Relaxed structures from a DFT study of a Si dangling bond (backed by three O) near the interface of SiO2 on Si(001) (model 3)

They can include metastable forms and reference structures, such as a clean host or a free molecule. Learned potentials proposed many of the starting structures, and made any amorphous part.

A reaction's end (FH7O69Si133), relaxed in r2SCAN:
210
Lattice="10.8886 0 0 0 10.8886 0 0.5359 0.1607 30.0152" pbc="T T T"
O 2.819 8.199 0.15
O 8.325 2.714 0.237
Si 4.403 4.112 0.632
Si 1.662 7.111 0.603
Si 3.94 9.321 0.622
Si 1.295 1.289 0.711
Si 9.149 9.109 0.735
Si 7.254 1.571 0.763
Si 9.441 3.783 0.822
Si 7.46 7.387 0.76
Si 2.822 5.417 1.843
Si 5.584 8.215 1.938
Si 2.84 0.042 1.966
Si 8.331 5.527 1.96
Si 0.096 8.217 1.966
Si 5.682 2.777 2.052
Si 8.304 10.852 2.088
Si 0.049 2.623 2.167
Si 4.234 1.393 3.327
Si 1.492 4.092 3.316
Si 4.225 6.769 3.257
Si 1.462 9.577 3.343
Si 6.99 4.172 3.393
Si 9.72 6.798 3.372
Si 6.846 9.573 3.404
Si 9.633 1.274 3.512
Si 2.856 8.159 4.632
Si 2.86 2.745 4.689
Si 0.166 5.439 4.732
Si 5.562 5.475 4.718
Si 8.283 8.174 4.687
Si 5.537 0.046 4.762
Si 8.296 2.745 4.755
Si 0.148 10.855 4.812
Si 1.506 1.382 6.089
Si 6.919 1.399 6.108
Si 4.212 4.101 6.073
Si 9.684 4.082 6.096
Si 1.523 6.821 6.062
Si 6.932 6.83 6.079
Si 4.178 9.523 6.06
Si 9.633 9.502 6.107
Si 8.299 5.447 7.426
Si 2.864 5.463 7.445
Si 0.132 8.15 7.433
Si 5.561 8.191 7.435
Si 2.84 10.89 7.438
Si 8.288 10.904 7.449
Si 0.141 2.722 7.464
Si 5.563 2.753 7.453
Si 4.2 1.378 8.783
Si 9.653 1.365 8.828
Si 1.507 4.087 8.805
Si 6.944 4.1 8.809
Si 4.22 6.825 8.821
Si 9.668 6.79 8.792
Si 1.472 9.529 8.798
Si 6.911 9.555 8.806
Si 8.286 8.156 10.118
Si 2.87 2.731 10.168
Si 8.287 2.735 10.189
Si 11.024 5.428 10.155
Si 5.594 5.459 10.173
Si 2.838 8.188 10.172
Si 5.545 10.935 10.155
Si 11.014 10.879 10.177
Si 1.513 1.358 11.517
Si 6.876 1.401 11.546
Si 4.243 4.091 11.537
Si 9.673 4.091 11.545
Si 1.496 6.777 11.516
Si 6.959 6.818 11.532
Si 9.62 9.498 11.493
Si 4.186 9.591 11.521
Si 10.954 8.09 12.832
Si 5.574 8.224 12.814
Si 8.212 10.846 12.812
Si 11.053 2.711 12.861
Si 2.902 5.454 12.89
Si 8.318 5.455 12.92
Si 2.846 10.927 12.947
Si 5.56 2.776 12.986
Si 9.596 1.315 14.075
Si 1.425 9.439 14.129
Si 1.557 4.058 14.227
Si 4.274 6.894 14.205
Si 6.965 4.161 14.346
Si 9.657 6.792 14.334
Si 6.88 9.527 14.255
Si 4.198 1.411 14.381
Si 10.878 10.75 15.393
Si 8.372 2.677 15.538
Si 2.809 8.178 15.522
Si 11.095 5.388 15.594
Si 8.249 8.192 15.642
Si 5.757 5.759 15.652
Si 5.574 10.902 15.68
Si 3.043 2.977 15.755
O 1.059 0.868 16.127
Si 10.107 3.641 16.791
Si 7.257 1.151 16.93
Si 4.211 4.631 16.868
Si 1.784 6.564 16.889
Si 3.994 9.633 16.897
Si 9.39 9.755 16.904
O 2.337 2.61 17.249
Si 0.824 2.008 17.253
Si 6.897 7.132 17.255
O 3.007 5.611 17.429
O 8.342 10.91 17.44
H 3.085 10.567 17.619
O 6.736 1.989 18.232
O 4.997 4.003 18.15
H 9.709 4.018 18.159
O 1.064 7.211 18.199
O 9.978 8.993 18.234
Si 5.364 8.53 18.39
O 0.335 1.241 18.591
Si 6.297 3.402 18.886
O 7.543 4.45 18.898
O 9.544 6.422 18.918
Si 10.598 7.665 18.942
Si 7.969 6.016 19.119
O 5.989 9.799 19.252
O 4.75 7.503 19.529
Si 10.924 1.179 20.17
O 5.841 3.128 20.397
O 10.997 8.082 20.448
O 9.333 1.105 20.512
O 7.717 6.314 20.713
Si 5.665 10.367 20.742
O 0.713 10.706 20.741
O 4.704 0.774 20.782
O 0.655 2.521 20.807
O 3.258 2.909 21.032
Si 4.55 7.643 21.138
Si 4.739 2.322 21.252
O 1.589 4.915 21.442
Si 10.952 9.378 21.416
O 7.059 10.809 21.4
O 3.028 7.22 21.49
O 4.899 9.177 21.544
Si 1.803 3.306 21.603
Si 8.61 0.208 21.668
O 9.391 9.683 21.742
O 5.518 6.664 21.976
Si 7.018 6.103 22.168
Si 2.34 6.035 22.346
O 6.997 4.545 22.637
O 5.223 2.518 22.786
O 0.869 9.043 22.756
O 8.73 0.993 23.065
O 3.503 5.209 23.114
O 1.615 2.83 23.156
O 7.726 6.958 23.35
O 1.369 6.617 23.489
Si 6.219 3.5 23.614
H 1.075 1.428 23.756
H 2.05 3.327 23.866
Si 0.696 8.011 23.975
F 0.781 0.592 24.099
O 10.041 7.715 24.255
Si 8.089 1.209 24.523
O 7.211 2.569 24.476
O 5.361 4.368 24.679
Si 3.941 5.12 24.66
Si 8.594 7.208 24.695
O 7.181 10.798 24.916
O 2.76 4.205 25.314
O 4.049 6.577 25.326
O 1.377 8.572 25.306
O 8.718 5.805 25.515
O 9.291 1.436 25.572
O 7.967 8.362 25.655
O 5.448 8.82 25.722
H 2.857 10.578 25.843
Si 6.892 9.549 25.917
O 0.752 2.723 26.157
Si 4.547 7.661 26.428
Si 2.157 9.435 26.428
Si 2.039 3.578 26.623
Si 10.161 2.239 26.658
O 9.361 3.614 27.006
Si 8.973 5.191 26.993
O 3.259 8.401 27.071
O 3.12 2.619 27.341
O 5.297 4.147 27.422
O 6.94 10.174 27.42
O 5.403 6.827 27.533
O 1.111 9.966 27.549
O 1.65 4.802 27.592
O 5.377 1.438 27.731
O 10.19 6.038 27.684
O 7.609 5.367 27.837
O 10.386 1.208 27.895
Si 4.575 2.812 28.014
Si 6.026 5.441 28.102
Si 6.16 0.225 28.484
Si 0.582 5.541 28.553
Si 11.044 10.769 28.573
O 9.927 9.749 29.174
O 1.372 6.742 29.291
H 7.705 7.31 29.343
O 5.106 10.187 29.296
O 7.218 0.929 29.476
O 4.425 3.102 29.603
O 10.915 4.455 29.605
H 2.346 2.391 29.729
O 5.766 5.355 29.708
O 0.976 0.324 29.892

A reaction's end (FH7O69Si133), relaxed in r2SCAN:
210
Lattice="10.8886 0 0 0 10.8886 0 0.5359 0.1607 30.0152" pbc="T T T"
O 2.788 8.182 0.164
O 8.303 2.692 0.258
Si 1.631 7.093 0.62
Si 3.911 9.301 0.641
Si 1.266 1.27 0.73
Si 4.379 4.112 0.661
Si 7.228 1.554 0.791
Si 9.417 3.764 0.841
Si 7.428 7.367 0.79
Si 9.108 9.094 0.776
Si 2.795 5.409 1.871
Si 2.813 0.025 1.984
Si 8.307 5.508 1.982
Si 0.069 8.201 1.985
Si 5.554 8.2 1.964
Si 5.657 2.768 2.074
Si 8.274 10.841 2.125
Si 10.914 2.607 2.189
Si 4.209 1.379 3.344
Si 1.467 4.078 3.339
Si 4.199 6.757 3.285
Si 6.968 4.156 3.418
Si 9.695 6.782 3.394
Si 1.437 9.56 3.363
Si 6.816 9.557 3.432
Si 9.612 1.262 3.539
Si 2.837 2.731 4.71
Si 5.54 5.462 4.74
Si 2.832 8.148 4.657
Si 8.26 8.159 4.709
Si 5.51 0.036 4.786
Si 8.275 2.732 4.781
Si 0.143 5.426 4.755
Si 0.128 10.84 4.834
Si 1.485 1.369 6.111
Si 6.897 1.386 6.13
Si 4.191 4.088 6.094
Si 9.663 4.07 6.121
Si 1.501 6.808 6.085
Si 6.911 6.816 6.102
Si 4.154 9.512 6.085
Si 9.612 9.488 6.128
Si 8.279 5.436 7.449
Si 5.544 2.742 7.475
Si 11.011 2.71 7.485
Si 2.845 5.451 7.466
Si 11 8.138 7.456
Si 5.54 8.18 7.456
Si 2.819 10.879 7.463
Si 8.268 10.892 7.471
Si 4.181 1.367 8.805
Si 9.634 1.354 8.849
Si 1.489 4.075 8.826
Si 6.925 4.089 8.832
Si 4.202 6.814 8.842
Si 9.649 6.778 8.814
Si 1.452 9.518 8.821
Si 6.892 9.543 8.827
Si 8.268 8.147 10.138
Si 2.854 2.721 10.19
Si 8.271 2.726 10.211
Si 5.577 5.45 10.195
Si 11.007 5.418 10.176
Si 2.821 8.179 10.194
Si 5.528 10.925 10.174
Si 10.997 10.87 10.199
Si 1.498 1.348 11.538
Si 1.481 6.766 11.537
Si 9.603 9.488 11.513
Si 4.171 9.582 11.542
Si 6.858 1.392 11.565
Si 4.226 4.083 11.558
Si 9.658 4.081 11.566
Si 6.944 6.809 11.553
Si 5.562 8.218 12.835
Si 8.195 10.837 12.829
Si 11.041 2.702 12.883
Si 2.888 5.445 12.912
Si 8.305 5.448 12.941
Si 10.939 8.079 12.85
Si 5.546 2.769 13.006
Si 2.832 10.919 12.968
Si 9.58 1.305 14.089
Si 1.411 9.427 14.146
Si 4.262 6.887 14.223
Si 1.544 4.05 14.251
Si 6.87 9.52 14.277
Si 4.185 1.405 14.401
Si 6.953 4.153 14.365
Si 9.645 6.784 14.355
Si 10.868 10.744 15.406
Si 2.796 8.17 15.54
Si 8.365 2.67 15.553
Si 11.084 5.383 15.618
Si 5.748 5.757 15.669
Si 8.247 8.191 15.665
Si 5.565 10.899 15.697
Si 3.03 2.968 15.779
O 1.053 0.88 16.108
Si 10.097 3.634 16.812
Si 7.252 1.145 16.945
Si 4.201 4.627 16.883
Si 1.774 6.559 16.913
Si 3.982 9.63 16.907
Si 9.391 9.754 16.933
Si 0.811 1.993 17.261
O 2.325 2.596 17.273
Si 6.892 7.131 17.274
O 2.997 5.605 17.448
O 8.332 10.903 17.461
H 3.072 10.562 17.631
O 6.738 1.993 18.242
O 5 4.005 18.158
H 9.695 4.009 18.18
O 1.061 7.209 18.225
O 9.978 8.995 18.266
Si 5.354 8.532 18.401
O 11.19 1.183 18.567
Si 6.298 3.405 18.897
O 7.541 4.456 18.92
O 9.544 6.433 18.964
Si 10.603 7.671 18.978
Si 7.966 6.023 19.145
O 5.973 9.806 19.259
O 4.735 7.51 19.539
Si 10.904 1.203 20.155
O 5.833 3.123 20.4
O 9.312 1.138 20.51
O 11.028 8.1 20.479
O 0.647 2.574 20.698
O 7.699 6.326 20.734
Si 5.637 10.384 20.743
O 4.661 0.78 20.774
O 0.688 10.745 20.777
O 3.241 2.94 21.017
Si 4.532 7.652 21.147
Si 4.708 2.333 21.239
O 1.574 4.935 21.417
Si 10.922 9.409 21.426
O 7.024 10.86 21.397
O 3.009 7.243 21.503
Si 8.583 0.222 21.645
Si 1.769 3.316 21.583
O 4.895 9.184 21.554
O 9.341 9.681 21.675
O 5.487 6.657 21.98
Si 6.987 6.1 22.18
Si 2.311 6.044 22.335
O 6.983 4.541 22.638
O 5.206 2.524 22.769
O 0.773 9.134 22.829
O 8.744 0.948 23.071
O 1.519 2.791 23.086
O 3.459 5.224 23.13
O 1.319 6.653 23.45
O 7.667 6.953 23.38
Si 6.203 3.492 23.608
H 1.998 3.174 23.829
Si 0.631 8.012 23.978
O 9.982 7.699 24.26
Si 8.081 1.191 24.516
O 7.208 2.552 24.453
H 4.466 1.381 24.662
O 5.344 4.362 24.672
Si 3.913 5.099 24.666
Si 8.542 7.191 24.72
O 7.179 10.781 24.927
O 2.752 4.179 25.334
O 4.024 6.558 25.344
O 1.3 8.529 25.341
H 4.494 1.276 25.393
O 8.68 5.787 25.535
O 9.304 1.413 25.55
O 7.929 8.345 25.689
O 5.414 8.815 25.743
Si 6.861 9.543 25.934
F 2.744 10.603 25.851
O 0.737 2.685 26.173
Si 4.525 7.642 26.438
Si 2.062 9.337 26.495
Si 2.019 3.554 26.631
Si 10.142 2.219 26.663
O 9.334 3.589 27.01
Si 8.941 5.167 27.01
O 3.225 8.372 27.085
O 3.085 2.608 27.386
O 5.262 4.138 27.447
O 6.907 10.177 27.433
O 1.61 4.784 27.589
O 5.381 6.818 27.55
O 1.043 9.883 27.61
O 10.156 6.015 27.704
O 5.351 1.437 27.784
O 10.351 1.17 27.891
O 7.58 5.34 27.858
Si 4.54 2.808 28.05
Si 5.997 5.429 28.123
Si 6.132 0.212 28.513
Si 0.554 5.516 28.565
Si 10.989 10.745 28.607
O 9.863 9.744 29.215
O 1.347 6.717 29.304
O 5.08 10.162 29.314
H 7.681 7.298 29.37
O 7.197 0.897 29.511
O 4.389 3.106 29.637
O 10.891 4.431 29.62
H 2.318 2.368 29.745
O 5.738 5.352 29.73
O 0.936 0.312 29.909

A reaction's end (FH7O69Si133), relaxed in HSE06:
210
Lattice="10.8886 0 0 0 10.8886 0 0.5359 0.1607 30.0152" pbc="T T T"
O 2.826 8.191 0.183
O 8.321 2.714 0.273
Si 4.41 4.119 0.646
Si 1.669 7.104 0.631
Si 1.3 1.278 0.727
Si 3.944 9.313 0.65
Si 7.253 1.569 0.787
Si 7.471 7.386 0.799
Si 9.16 9.111 0.762
Si 9.44 3.779 0.851
Si 2.833 5.418 1.868
Si 2.835 0.028 1.99
Si 8.334 5.522 1.992
Si 0.101 8.211 1.99
Si 5.59 8.211 1.964
Si 5.678 2.774 2.068
Si 8.306 10.85 2.109
Si 0.054 2.614 2.182
Si 4.232 1.387 3.34
Si 1.497 4.086 3.329
Si 4.231 6.767 3.28
Si 6.987 4.167 3.411
Si 9.724 6.794 3.393
Si 1.463 9.568 3.367
Si 6.85 9.57 3.422
Si 9.637 1.27 3.529
Si 2.86 8.154 4.648
Si 2.861 2.74 4.7
Si 0.173 5.432 4.744
Si 5.564 5.471 4.734
Si 8.286 8.17 4.699
Si 5.538 0.045 4.773
Si 8.297 2.74 4.766
Si 0.149 10.851 4.826
Si 1.508 1.379 6.097
Si 6.92 1.396 6.115
Si 4.213 4.096 6.082
Si 9.686 4.078 6.102
Si 1.526 6.815 6.072
Si 6.935 6.826 6.088
Si 4.18 9.521 6.068
Si 9.634 9.498 6.116
Si 8.302 5.443 7.428
Si 0.133 8.145 7.435
Si 5.562 8.188 7.439
Si 2.842 10.886 7.442
Si 0.141 2.718 7.467
Si 5.565 2.75 7.455
Si 2.866 5.458 7.45
Si 8.288 10.9 7.452
Si 4.202 1.375 8.781
Si 9.652 1.362 8.826
Si 1.506 4.084 8.805
Si 6.945 4.096 8.807
Si 4.221 6.822 8.82
Si 9.669 6.787 8.79
Si 1.472 9.525 8.795
Si 6.912 9.552 8.806
Si 8.287 8.153 10.11
Si 2.871 2.728 10.161
Si 8.286 2.731 10.184
Si 11.024 5.427 10.15
Si 5.595 5.456 10.165
Si 2.836 8.185 10.166
Si 5.546 10.932 10.15
Si 11.014 10.875 10.169
Si 1.514 1.353 11.503
Si 6.876 1.398 11.54
Si 4.243 4.088 11.524
Si 9.671 4.09 11.531
Si 1.496 6.775 11.51
Si 6.958 6.816 11.519
Si 9.621 9.495 11.482
Si 4.184 9.589 11.509
Si 11.053 2.708 12.838
Si 10.953 8.091 12.821
Si 5.571 8.221 12.795
Si 8.213 10.839 12.798
Si 2.905 5.451 12.874
Si 8.315 5.453 12.902
Si 2.845 10.924 12.932
Si 5.557 2.774 12.973
Si 9.6 1.315 14.051
Si 1.426 9.441 14.117
Si 1.554 4.054 14.199
Si 4.274 6.892 14.187
Si 6.874 9.521 14.235
Si 6.96 4.162 14.324
Si 9.649 6.792 14.312
Si 4.194 1.407 14.363
Si 10.869 10.748 15.374
Si 8.37 2.675 15.501
Si 2.811 8.176 15.502
Si 11.094 5.387 15.555
Si 5.753 5.758 15.633
Si 8.229 8.178 15.622
Si 3.03 2.972 15.73
Si 5.572 10.898 15.655
O 1.034 0.846 16.147
Si 10.099 3.647 16.746
Si 4.202 4.625 16.838
Si 7.256 1.152 16.894
Si 1.779 6.557 16.857
Si 3.999 9.628 16.876
Si 9.372 9.745 16.865
Si 0.808 2.017 17.239
O 2.322 2.609 17.217
Si 6.887 7.124 17.247
O 2.999 5.604 17.394
O 8.335 10.908 17.399
H 3.089 10.564 17.591
O 4.999 4.002 18.112
H 9.687 4.043 18.104
O 6.737 1.999 18.189
O 1.046 7.196 18.16
O 9.97 8.98 18.185
Si 5.36 8.53 18.382
O 11.204 1.301 18.6
Si 6.291 3.4 18.857
O 7.534 4.448 18.887
O 9.534 6.427 18.913
Si 10.591 7.665 18.908
Si 7.965 6.01 19.115
O 5.98 9.8 19.24
O 4.751 7.512 19.527
Si 10.911 1.213 20.175
O 5.821 3.117 20.36
O 11.008 8.104 20.401
O 9.323 1.14 20.526
O 7.718 6.297 20.709
Si 5.655 10.375 20.725
O 0.693 10.729 20.722
O 4.684 0.772 20.759
O 0.645 2.541 20.829
O 3.247 2.912 21.025
Si 4.559 7.653 21.135
Si 4.726 2.319 21.226
Si 10.934 9.391 21.375
O 7.045 10.835 21.377
O 1.596 4.927 21.454
O 3.042 7.226 21.49
O 4.901 9.188 21.536
Si 1.803 3.32 21.611
Si 8.597 0.21 21.651
O 9.366 9.679 21.671
O 5.536 6.689 21.974
Si 7.025 6.103 22.168
Si 2.343 6.054 22.35
O 6.973 4.548 22.636
O 0.824 9.064 22.73
O 5.22 2.511 22.753
O 8.733 0.935 23.076
O 3.496 5.232 23.132
O 1.628 2.845 23.163
O 7.75 6.939 23.351
O 1.362 6.653 23.472
Si 6.204 3.486 23.596
H 1.162 1.432 23.782
H 2.043 3.355 23.872
Si 0.687 8.042 23.96
F 0.916 0.601 24.16
O 10.042 7.736 24.275
O 7.208 2.552 24.437
Si 8.088 1.2 24.522
O 5.335 4.323 24.675
Si 3.938 5.113 24.672
Si 8.6 7.213 24.703
O 7.179 10.804 24.951
O 2.741 4.225 25.329
O 4.083 6.562 25.34
O 1.391 8.614 25.272
O 8.737 5.819 25.533
O 9.295 1.46 25.556
O 7.953 8.364 25.651
O 5.443 8.821 25.757
Si 6.886 9.55 25.94
H 2.881 10.587 25.894
O 0.752 2.732 26.19
Si 4.545 7.652 26.448
Si 2.156 9.436 26.432
Si 2.04 3.585 26.643
Si 10.157 2.242 26.663
O 9.355 3.615 27.014
Si 8.981 5.195 27.008
O 3.239 8.375 27.065
O 3.135 2.634 27.345
O 5.325 4.14 27.441
O 6.932 10.173 27.443
O 1.096 9.948 27.548
O 1.654 4.795 27.626
O 5.393 6.821 27.559
O 10.2 6.028 27.706
O 5.372 1.437 27.769
O 7.616 5.385 27.843
O 10.37 1.187 27.88
Si 4.583 2.819 28.032
Si 6.035 5.442 28.12
Si 6.16 0.223 28.513
Si 0.586 5.533 28.583
Si 11.041 10.763 28.572
O 9.938 9.748 29.204
O 1.377 6.726 29.328
O 5.114 10.185 29.332
H 7.721 7.3 29.384
O 7.218 0.927 29.502
O 4.417 3.125 29.613
O 10.909 4.457 29.635
O 5.781 5.352 29.724
H 2.387 2.386 29.773
O 0.987 0.341 29.872

A reaction's end (FH7O69Si133), relaxed in HSE06:
210
Lattice="10.8886 0 0 0 10.8886 0 0.5359 0.1607 30.0152" pbc="T T T"
O 2.796 8.176 0.196
O 8.299 2.694 0.293
Si 1.641 7.087 0.645
Si 1.272 1.261 0.746
Si 4.388 4.118 0.673
Si 3.916 9.296 0.669
Si 7.228 1.554 0.813
Si 7.44 7.367 0.828
Si 9.119 9.098 0.803
Si 9.416 3.762 0.87
Si 2.808 5.41 1.893
Si 2.808 0.012 2.008
Si 8.311 5.505 2.014
Si 0.075 8.196 2.007
Si 5.56 8.197 1.988
Si 5.655 2.765 2.09
Si 8.276 10.841 2.145
Si 10.919 2.599 2.202
Si 4.205 6.756 3.306
Si 4.206 1.375 3.358
Si 1.473 4.073 3.35
Si 6.965 4.153 3.436
Si 9.7 6.78 3.414
Si 1.438 9.553 3.386
Si 6.819 9.557 3.449
Si 9.615 1.26 3.555
Si 2.838 2.728 4.721
Si 2.835 8.144 4.673
Si 8.262 8.157 4.72
Si 5.511 0.035 4.797
Si 8.276 2.73 4.791
Si 0.15 5.421 4.766
Si 5.542 5.459 4.756
Si 0.127 10.837 4.848
Si 1.486 1.367 6.119
Si 6.897 1.384 6.137
Si 4.191 4.085 6.103
Si 9.665 4.068 6.126
Si 1.504 6.803 6.095
Si 6.913 6.815 6.111
Si 4.155 9.511 6.092
Si 9.611 9.486 6.137
Si 5.545 2.74 7.477
Si 11.01 2.708 7.488
Si 2.845 5.448 7.472
Si 8.281 5.434 7.451
Si 11.001 8.135 7.457
Si 5.541 8.179 7.46
Si 2.82 10.877 7.465
Si 8.267 10.89 7.474
Si 4.182 1.366 8.803
Si 9.632 1.352 8.848
Si 1.487 4.073 8.826
Si 6.925 4.087 8.829
Si 4.201 6.813 8.842
Si 9.649 6.777 8.812
Si 1.452 9.515 8.818
Si 6.891 9.543 8.827
Si 8.268 8.145 10.131
Si 2.853 2.72 10.182
Si 8.268 2.723 10.206
Si 5.577 5.448 10.187
Si 11.006 5.418 10.171
Si 2.818 8.177 10.189
Si 5.527 10.925 10.17
Si 10.996 10.868 10.191
Si 1.497 1.346 11.524
Si 4.225 4.081 11.545
Si 1.479 6.766 11.53
Si 6.941 6.809 11.541
Si 9.602 9.486 11.502
Si 4.167 9.582 11.531
Si 6.856 1.391 11.559
Si 9.655 4.082 11.554
Si 10.936 8.082 12.839
Si 5.557 8.216 12.817
Si 8.194 10.832 12.815
Si 11.038 2.702 12.861
Si 2.889 5.444 12.897
Si 8.3 5.447 12.924
Si 5.541 2.768 12.993
Si 2.829 10.918 12.954
Si 9.582 1.306 14.065
Si 1.41 9.431 14.133
Si 1.539 4.047 14.225
Si 4.26 6.887 14.206
Si 6.946 4.156 14.344
Si 9.636 6.785 14.334
Si 6.863 9.516 14.257
Si 4.179 1.403 14.384
Si 10.858 10.744 15.387
Si 8.361 2.67 15.518
Si 2.796 8.169 15.521
Si 11.081 5.384 15.581
Si 8.227 8.18 15.646
Si 5.742 5.756 15.651
Si 5.561 10.896 15.673
Si 3.015 2.965 15.756
O 1.03 0.864 16.123
Si 10.088 3.641 16.77
Si 7.249 1.149 16.911
Si 4.19 4.623 16.855
Si 1.766 6.555 16.883
Si 3.985 9.626 16.888
Si 9.372 9.747 16.896
Si 0.795 2.002 17.248
O 2.309 2.598 17.243
Si 6.881 7.124 17.266
O 2.988 5.602 17.414
O 8.323 10.903 17.42
H 3.075 10.559 17.605
O 4.998 4.007 18.124
H 9.672 4.035 18.127
O 6.737 2.005 18.201
O 1.041 7.199 18.188
O 9.968 8.986 18.219
Si 5.347 8.531 18.393
O 11.171 1.234 18.574
Si 6.289 3.406 18.87
O 7.531 4.457 18.909
Si 10.594 7.674 18.945
O 9.532 6.44 18.955
Si 7.961 6.019 19.14
O 5.962 9.805 19.249
O 4.732 7.516 19.536
Si 10.896 1.227 20.16
O 5.813 3.114 20.366
O 11.031 8.123 20.435
O 9.309 1.159 20.526
O 0.64 2.587 20.721
O 7.702 6.312 20.731
Si 5.634 10.383 20.731
O 4.657 0.776 20.764
O 0.68 10.761 20.757
O 3.233 2.932 21.024
Si 4.539 7.656 21.143
Si 4.702 2.328 21.223
O 1.583 4.938 21.434
Si 10.917 9.419 21.393
O 7.023 10.859 21.377
O 3.022 7.239 21.503
O 4.894 9.189 21.546
Si 8.578 0.221 21.639
Si 1.77 3.32 21.598
O 9.338 9.683 21.64
O 5.505 6.676 21.977
Si 6.996 6.102 22.179
Si 2.317 6.053 22.343
O 6.969 4.546 22.639
O 5.214 2.519 22.745
O 0.76 9.14 22.797
O 8.733 0.912 23.08
O 1.525 2.797 23.1
O 3.458 5.24 23.149
O 1.319 6.676 23.441
O 7.69 6.94 23.381
Si 6.196 3.484 23.598
H 1.985 3.192 23.844
Si 0.63 8.035 23.961
O 9.988 7.719 24.266
O 7.206 2.545 24.432
Si 8.08 1.188 24.52
H 4.472 1.316 24.609
O 5.327 4.33 24.67
Si 3.913 5.095 24.679
Si 8.553 7.2 24.723
O 7.179 10.79 24.962
H 4.461 1.222 25.344
O 1.309 8.569 25.309
O 2.74 4.195 25.351
O 4.051 6.547 25.358
O 9.306 1.436 25.541
O 8.706 5.806 25.551
O 7.928 8.352 25.683
O 5.42 8.81 25.773
F 2.747 10.619 25.889
Si 6.862 9.546 25.956
O 0.742 2.688 26.195
Si 4.527 7.636 26.454
Si 2.057 9.342 26.493
Si 2.021 3.559 26.649
Si 10.142 2.223 26.665
O 9.338 3.595 27.015
Si 8.952 5.175 27.021
O 3.211 8.362 27.072
O 3.098 2.624 27.395
O 5.287 4.132 27.464
O 6.901 10.174 27.456
O 1.606 4.776 27.618
O 5.368 6.812 27.575
O 1.026 9.867 27.606
O 10.164 6.011 27.729
O 5.347 1.435 27.815
O 10.341 1.155 27.879
O 7.586 5.358 27.858
Si 4.549 2.814 28.067
Si 6.006 5.43 28.138
Si 6.133 0.212 28.539
Si 0.556 5.51 28.594
Si 10.989 10.742 28.607
O 9.876 9.748 29.244
O 1.357 6.701 29.337
H 7.698 7.288 29.409
O 5.089 10.164 29.35
O 7.196 0.901 29.533
O 4.386 3.125 29.647
O 10.885 4.436 29.652
O 5.755 5.348 29.743
H 2.361 2.365 29.791
O 0.952 0.328 29.889
